Relaxed structures from a DFT study of Sn on C's site at the perfect 60° dislocation in C (Fd-3m)

They can include metastable forms and reference structures, such as a clean host or a free molecule. Learned potentials proposed many of the starting structures, and made any amorphous part.

The defect in the dipole's cell (C575Sn), relaxed in r2SCAN:
576
Lattice="12.0139 -12.4428 -0.6618 14.2418 12.4428 0.4701 0 0 10.0687" pbc="T T T"
C 15.641 -0.217 -0.072
C 16.99 0.358 -0.088
C 12.987 -10.642 0.024
C 14.51 -10.139 0.042
C 10.171 -2.404 0.028
C 14.47 -2.335 0.016
C 11.544 -1.85 -0.012
C 15.881 -1.774 0.011
C 10.165 -10.089 0.06
C 10.258 -8.555 0.098
C 14.612 -8.589 0.074
C 16.125 -8.1 0.106
C 11.713 -8.047 0.081
C 11.743 -6.506 0.09
C 16.139 -6.525 0.111
C 8.884 -6.012 0.147
C 13.192 -5.985 0.08
C 17.617 -6.008 0.15
C 8.87 -4.51 0.131
C 13.156 -4.431 0.062
C 17.602 -4.421 0.136
C 10.264 -3.951 0.08
C 14.593 -3.898 0.06
C 7.422 -2.124 0.141
Sn 19.233 -2.047 0.097
C 7.451 -6.495 0.221
C 19.126 -4.043 0.19
C 7.205 -0.686 0.197
C 6.019 -4.048 0.327
C 21.145 -1.571 0.35
C 4.587 -4.476 0.395
C 6.043 -2.592 0.359
C 25.524 -0.257 0.432
C 21.288 -0.068 0.383
C 22.751 0.353 0.44
C 3.339 -1.869 0.522
C 22.959 1.879 0.544
C 3.578 -0.317 0.631
C 0.775 0.255 0.637
C 5.086 0.114 0.695
C 20.218 2.576 0.707
C 20.241 4.033 0.739
C 21.675 4.463 0.671
C 5.441 1.655 0.754
C 18.809 6.481 0.844
C 19.043 0.653 0.875
C 7.199 2.144 0.904
C 18.837 2.101 0.922
C 7.138 3.767 0.883
C 8.646 4.344 0.931
C 17.385 4.497 0.934
C 8.624 5.945 0.913
C 17.376 5.999 0.918
C 10.329 1.778 1.044
C 11.755 2.334 1.046
C 16.067 2.406 1.038
C 11.652 3.891 1.003
C 15.984 3.946 0.985
C 13.093 4.425 1.002
C 13.066 5.977 0.985
C 10.117 6.488 0.955
C 14.519 6.499 0.976
C 14.56 8.042 0.986
C 10.149 8.073 0.962
C 11.671 8.575 0.994
C 16.018 8.552 0.968
C 11.805 10.13 1.028
C 16.125 10.094 1.007
C 13.313 10.636 1.044
C 9.229 -0.342 1.145
C 10.58 0.222 1.13
C 14.689 1.85 1.075
C 13.499 -0.259 1.18
C 14.886 0.293 1.164
C 10.827 -10.622 1.296
C 12.31 -10.115 1.296
C 12.414 -8.568 1.328
C 13.898 -8.059 1.334
C 13.924 -6.503 1.342
C 10.994 -4.454 1.339
C 15.36 -4.411 1.338
C 12.408 -3.918 1.313
C 12.298 -2.362 1.267
C 16.669 -2.269 1.348
C 9.442 -1.922 1.284
C 13.696 -1.821 1.252
C 17.799 -0.073 1.257
C 9.563 -8.034 1.378
C 9.592 -6.516 1.391
C 18.388 -6.526 1.442
C 11.023 -5.993 1.356
C 15.397 -5.988 1.356
C 8.165 -4.054 1.417
C 16.826 -3.864 1.364
C 8.128 -2.587 1.359
C 6.732 -6.007 1.522
C 6.737 -4.532 1.533
C 19.881 -4.397 1.487
C 21.44 -3.828 1.548
C 18.009 -1.574 1.532
C 21.619 -2.227 1.61
C 20.538 0.525 1.594
C 3.896 -3.945 1.691
C 3.966 -2.428 1.74
C 5.367 -2.016 1.702
C 23.159 -1.773 1.655
C 23.37 -0.217 1.691
C 24.871 0.273 1.708
C 22.289 2.416 1.84
C 7.131 -0.626 1.897
C 5.665 -0.501 1.935
C 1.433 -0.275 1.887
C 2.95 0.223 1.911
C 20.857 1.998 1.875
C 22.363 3.933 1.891
C 3.18 1.765 1.962
C 4.771 2.233 2.01
C 4.848 3.805 2.04
C 6.379 4.299 2.11
C 19.525 4.508 2.054
C 19.528 5.987 2.065
C 8.035 1.678 2.227
C 18.159 2.489 2.24
C 9.421 3.844 2.221
C 18.111 4.002 2.179
C 10.889 4.399 2.244
C 15.254 4.451 2.244
C 10.859 5.97 2.228
C 15.234 5.987 2.227
C 7.88 6.455 2.168
C 12.337 6.493 2.243
C 16.666 6.51 2.191
C 16.702 8.026 2.204
C 8.338 0.147 2.302
C 12.529 1.819 2.331
C 16.808 1.922 2.319
C 9.517 2.279 2.26
C 13.933 2.361 2.316
C 13.836 3.914 2.269
C 12.377 8.049 2.253
C 13.864 8.562 2.257
C 13.985 10.111 2.292
C 15.468 10.62 2.292
C 11.338 -0.289 2.424
C 12.724 0.258 2.409
C 12.987 -10.64 2.543
C 10.172 -2.406 2.55
C 14.462 -2.334 2.545
C 11.544 -1.851 2.511
C 15.683 -0.214 2.466
C 17.064 0.403 2.462
C 10.154 -10.098 2.573
C 14.509 -10.135 2.56
C 10.253 -8.558 2.614
C 14.613 -8.585 2.592
C 16.13 -8.092 2.624
C 11.71 -8.049 2.597
C 11.742 -6.507 2.607
C 16.145 -6.51 2.629
C 13.191 -5.986 2.597
C 13.154 -4.432 2.58
C 10.264 -3.954 2.602
C 14.59 -3.899 2.579
C 7.385 -2.046 2.571
C 15.871 -1.784 2.551
C 7.45 -6.5 2.741
C 8.884 -6.017 2.674
C 17.635 -5.983 2.669
C 8.871 -4.519 2.659
C 17.6 -4.372 2.65
C 19.095 -3.797 2.691
C 18.972 -2.147 2.703
C 6.022 -4.029 2.838
C 20.868 -1.645 2.833
C 4.59 -4.467 2.909
C 6.041 -2.555 2.861
C 21.115 -0.116 2.876
C 22.693 0.326 2.943
C 3.347 -1.87 3.046
C 25.526 -0.257 2.952
C 22.934 1.867 3.057
C 3.604 -0.323 3.165
C 5.187 0.115 3.233
C 0.772 0.255 3.156
C 20.22 2.543 3.239
C 21.673 4.455 3.191
C 5.475 1.657 3.277
C 20.239 4.016 3.262
C 7.195 2.137 3.423
C 7.141 3.765 3.405
C 17.384 4.508 3.441
C 8.621 5.941 3.439
C 17.375 6.006 3.426
C 18.811 6.488 3.359
C 18.873 2.031 3.527
C 11.65 3.89 3.521
C 15.982 3.953 3.501
C 8.646 4.341 3.455
C 13.092 4.424 3.52
C 13.065 5.977 3.504
C 10.114 6.49 3.474
C 14.518 6.5 3.494
C 14.56 8.042 3.505
C 10.14 8.077 3.48
C 11.667 8.576 3.515
C 16.019 8.551 3.487
C 16.129 10.094 3.53
C 10.533 0.22 3.636
C 10.318 1.775 3.559
C 14.689 1.852 3.589
C 11.751 2.33 3.563
C 16.064 2.414 3.554
C 11.806 10.131 3.556
C 13.314 10.636 3.568
C 9.14 -0.363 3.653
C 13.5 -0.258 3.69
C 14.886 0.29 3.676
C 10.819 -10.625 3.812
C 12.307 -10.115 3.812
C 12.412 -8.569 3.845
C 12.407 -3.92 3.831
C 12.296 -2.363 3.785
C 16.704 -2.292 3.843
C 9.422 -1.908 3.792
C 13.691 -1.823 3.77
C 17.899 -0.147 3.806
C 13.898 -8.059 3.851
C 9.565 -8.035 3.896
C 9.594 -6.521 3.909
C 13.924 -6.503 3.859
C 11.023 -5.995 3.874
C 15.397 -5.986 3.873
C 10.994 -4.456 3.856
C 15.356 -4.413 3.855
C 8.146 -4.016 3.92
C 16.821 -3.863 3.878
C 8.091 -2.502 3.86
C 18.199 -1.692 3.899
C 18.39 -6.508 3.954
C 6.732 -6 4.035
C 6.734 -4.522 4.045
C 19.871 -4.315 3.987
C 21.415 -3.816 4.06
C 21.516 -2.239 4.099
C 23.119 -1.769 4.147
C 3.904 -3.942 4.21
C 5.412 -2.008 4.227
C 23.341 -0.226 4.195
C 24.86 0.272 4.218
C 20.606 0.49 4.168
C 19.128 0.61 4.198
C 3.988 -2.422 4.262
C 1.43 -0.273 4.399
C 2.942 0.224 4.42
C 20.898 2.004 4.399
C 22.304 2.419 4.362
C 22.369 3.934 4.41
C 5.762 -0.535 4.513
C 3.179 1.767 4.473
C 4.773 2.239 4.523
C 4.85 3.812 4.555
C 6.38 4.307 4.626
C 19.522 4.519 4.566
C 19.528 5.994 4.578
C 18.126 2.574 4.739
C 9.418 3.84 4.739
C 18.092 4.041 4.681
C 10.856 5.972 4.745
C 15.235 5.988 4.744
C 7.865 6.49 4.662
C 16.669 6.507 4.709
C 16.706 8.026 4.722
C 8.034 1.654 4.756
C 12.529 1.819 4.846
C 16.801 1.921 4.815
C 9.515 2.27 4.78
C 13.934 2.361 4.831
C 13.837 3.914 4.786
C 10.887 4.398 4.761
C 15.255 4.453 4.761
C 12.335 6.493 4.76
C 12.372 8.049 4.77
C 13.862 8.562 4.775
C 13.984 10.111 4.81
C 15.465 10.62 4.808
C 11.336 -0.29 4.932
C 8.39 0.104 4.891
C 12.724 0.259 4.916
C 14.47 -2.34 5.049
C 11.539 -1.851 5.023
C 15.893 -1.788 5.049
C 15.652 -0.224 4.964
C 17.009 0.342 4.954
C 12.987 -10.641 5.059
C 10.154 -10.1 5.094
C 14.512 -10.136 5.076
C 10.252 -8.56 5.132
C 14.614 -8.585 5.108
C 11.71 -8.05 5.115
C 16.131 -8.091 5.141
C 11.741 -6.508 5.124
C 16.146 -6.507 5.145
C 13.19 -5.987 5.114
C 13.152 -4.433 5.096
C 10.263 -3.952 5.114
C 14.588 -3.901 5.094
C 10.168 -2.404 5.062
C 8.883 -6.012 5.182
C 17.637 -5.977 5.185
C 8.869 -4.511 5.165
C 17.602 -4.366 5.164
C 19.109 -3.782 5.21
C 19.026 -2.161 5.179
C 7.422 -2.125 5.176
C 7.205 -0.686 5.231
C 7.451 -6.494 5.255
C 4.588 -4.476 5.429
C 6.019 -4.048 5.361
C 6.043 -2.592 5.394
C 20.849 -1.656 5.353
C 21.191 -0.121 5.409
C 25.519 -0.258 5.465
C 22.706 0.314 5.472
C 3.34 -1.869 5.556
C 22.937 1.862 5.579
C 3.579 -0.317 5.665
C 5.086 0.114 5.729
C 0.774 0.256 5.671
C 20.218 2.579 5.74
C 21.675 4.464 5.705
C 5.443 1.656 5.788
C 20.241 4.035 5.773
C 19.049 0.669 5.902
C 7.199 2.144 5.938
C 7.138 3.77 5.917
C 8.614 5.963 5.946
C 18.809 6.482 5.879
C 18.836 2.11 5.957
C 11.652 3.891 6.037
C 15.984 3.948 6.017
C 8.642 4.349 5.964
C 13.093 4.425 6.036
C 17.385 4.499 5.968
C 13.066 5.977 6.02
C 17.376 6 5.952
C 10.109 6.497 5.988
C 14.519 6.5 6.01
C 14.56 8.042 6.02
C 10.129 8.083 5.995
C 11.657 8.578 6.027
C 16.019 8.552 6.002
C 16.128 10.094 6.042
C 10.329 1.776 6.078
C 14.69 1.849 6.105
C 11.755 2.334 6.08
C 16.068 2.408 6.066
C 11.781 10.132 6.06
C 13.306 10.637 6.077
C 9.229 -0.343 6.179
C 13.498 -0.26 6.21
C 17.843 -0.103 6.231
C 10.579 0.221 6.164
C 14.888 0.289 6.193
C 10.822 -10.625 6.328
C 12.308 -10.115 6.329
C 12.405 -3.919 6.346
C 12.293 -2.363 6.297
C 16.697 -2.284 6.335
C 9.441 -1.922 6.318
C 13.69 -1.823 6.279
C 18.19 -1.672 6.333
C 12.413 -8.569 6.362
C 13.898 -8.059 6.367
C 9.561 -8.036 6.412
C 9.591 -6.517 6.425
C 13.924 -6.503 6.375
C 11.021 -5.994 6.39
C 15.397 -5.985 6.389
C 10.992 -4.455 6.373
C 15.355 -4.411 6.369
C 16.818 -3.86 6.387
C 8.127 -2.587 6.394
C 18.389 -6.51 6.469
C 19.868 -4.316 6.506
C 8.165 -4.054 6.452
C 6.731 -6.007 6.556
C 6.737 -4.532 6.568
C 21.414 -3.817 6.585
C 21.518 -2.242 6.617
C 20.513 0.523 6.625
C 3.897 -3.945 6.725
C 5.368 -2.016 6.736
C 23.126 -1.77 6.661
C 23.352 -0.226 6.715
C 24.864 0.271 6.737
C 3.967 -2.428 6.774
C 7.131 -0.627 6.932
C 1.434 -0.274 6.92
C 2.951 0.224 6.945
C 20.854 1.996 6.907
C 22.284 2.413 6.873
C 22.361 3.931 6.925
C 5.665 -0.501 6.969
C 3.181 1.766 6.995
C 4.772 2.235 7.043
C 4.85 3.81 7.073
C 6.38 4.304 7.141
C 19.525 4.509 7.088
C 19.528 5.987 7.099
C 18.11 4.004 7.213
C 7.864 6.489 7.177
C 16.666 6.51 7.226
C 16.702 8.025 7.239
C 8.338 0.147 7.336
C 8.035 1.677 7.26
C 16.812 1.916 7.327
C 9.517 2.278 7.292
C 13.934 2.36 7.347
C 18.159 2.491 7.269
C 9.421 3.842 7.251
C 13.837 3.913 7.302
C 10.888 4.4 7.275
C 15.254 4.45 7.277
C 10.857 5.973 7.259
C 15.234 5.987 7.26
C 12.335 6.493 7.274
C 12.374 8.049 7.282
C 13.863 8.562 7.288
C 13.986 10.11 7.32
C 15.469 10.62 7.322
C 12.724 0.258 7.441
C 12.53 1.819 7.364
C 11.544 -1.852 7.544
C 15.867 -1.784 7.548
C 11.338 -0.289 7.456
C 15.682 -0.215 7.481
C 17.072 0.396 7.455
C 12.987 -10.64 7.575
C 10.155 -10.097 7.606
C 14.509 -10.135 7.593
C 10.253 -8.558 7.647
C 14.613 -8.585 7.625
C 11.71 -8.049 7.631
C 11.742 -6.507 7.641
C 13.191 -5.986 7.63
C 13.153 -4.432 7.613
C 10.264 -3.954 7.637
C 14.589 -3.899 7.608
C 10.172 -2.406 7.584
C 14.459 -2.334 7.552
C 18.921 -2.149 7.628
C 7.385 -2.046 7.606
C 16.129 -8.092 7.657
C 16.143 -6.51 7.661
C 8.884 -6.017 7.708
C 17.633 -5.984 7.699
C 8.871 -4.519 7.693
C 17.593 -4.374 7.677
C 19.08 -3.796 7.717
C 7.449 -6.501 7.775
C 4.59 -4.467 7.944
C 6.022 -4.029 7.873
C 6.041 -2.555 7.896
C 20.897 -1.636 7.87
C 21.12 -0.112 7.907
C 25.527 -0.257 7.979
C 22.697 0.328 7.973
C 3.347 -1.87 8.08
C 22.935 1.867 8.089
C 3.604 -0.323 8.199
C 0.773 0.255 8.186
C 21.673 4.455 8.225
C 5.186 0.115 8.266
C 5.475 1.657 8.31
C 20.22 2.541 8.272
C 20.238 4.016 8.296
C 7.14 3.765 8.435
C 18.81 6.488 8.393
C 7.195 2.137 8.455
C 15.984 3.948 8.531
C 8.646 4.34 8.475
C 17.384 4.506 8.475
C 8.622 5.938 8.453
C 13.066 5.977 8.536
C 17.375 6.005 8.461
C 10.115 6.489 8.503
C 14.519 6.499 8.527
C 14.56 8.042 8.537
C 10.141 8.077 8.511
C 11.669 8.575 8.54
C 16.019 8.551 8.521
C 10.319 1.774 8.592
C 14.689 1.85 8.619
C 18.872 2.03 8.56
C 11.752 2.33 8.596
C 16.066 2.406 8.58
C 11.65 3.889 8.553
C 13.093 4.423 8.553
C 11.81 10.13 8.565
C 16.129 10.094 8.563
C 13.317 10.635 8.587
C 17.992 -1.593 8.686
C 9.141 -0.363 8.688
C 13.5 -0.258 8.72
C 10.534 0.22 8.67
C 14.885 0.291 8.703
C 10.824 -10.622 8.844
C 12.309 -10.115 8.845
C 12.299 -2.362 8.816
C 16.647 -2.271 8.823
C 9.423 -1.908 8.826
C 13.696 -1.821 8.796
C 17.838 -0.105 8.761
C 12.413 -8.568 8.879
C 13.897 -8.06 8.884
C 9.567 -8.034 8.93
C 9.595 -6.52 8.943
C 13.924 -6.504 8.892
C 11.024 -5.994 8.908
C 15.396 -5.989 8.906
C 10.996 -4.455 8.89
C 15.357 -4.413 8.888
C 12.409 -3.919 8.864
C 16.819 -3.864 8.903
C 8.092 -2.503 8.895
C 18.387 -6.523 8.982
C 19.883 -4.401 9.013
C 8.146 -4.016 8.954
C 6.732 -6.001 9.069
C 6.734 -4.522 9.08
C 21.446 -3.829 9.1
C 21.637 -2.221 9.123
C 3.904 -3.942 9.244
C 23.168 -1.773 9.158
C 23.365 -0.217 9.222
C 24.869 0.274 9.247
C 20.624 0.494 9.203
C 19.123 0.594 9.222
C 3.987 -2.422 9.296
C 5.411 -2.008 9.262
C 1.43 -0.274 9.432
C 20.9 2.008 9.432
C 22.309 2.423 9.395
C 22.37 3.936 9.443
C 5.762 -0.535 9.548
C 2.941 0.223 9.454
C 3.178 1.766 9.506
C 4.772 2.237 9.556
C 4.847 3.807 9.588
C 19.521 4.517 9.601
C 19.528 5.992 9.613
C 18.092 4.038 9.716
C 6.378 4.302 9.656
C 7.881 6.455 9.672
C 16.669 6.506 9.744
C 8.034 1.655 9.789
C 16.797 1.921 9.85
C 9.515 2.27 9.812
C 18.125 2.568 9.774
C 9.419 3.84 9.77
C 13.838 3.913 9.819
C 10.888 4.397 9.793
C 15.257 4.449 9.795
C 10.859 5.969 9.777
C 15.236 5.986 9.778
C 12.336 6.492 9.792
C 12.376 8.048 9.8
C 16.706 8.026 9.757
C 13.863 8.561 9.806
C 13.984 10.11 9.839
C 15.464 10.62 9.84
C 8.391 0.104 9.925
C 12.53 1.819 9.88
C 13.936 2.36 9.865
C 11.338 -0.29 9.966
C 12.726 0.259 9.95
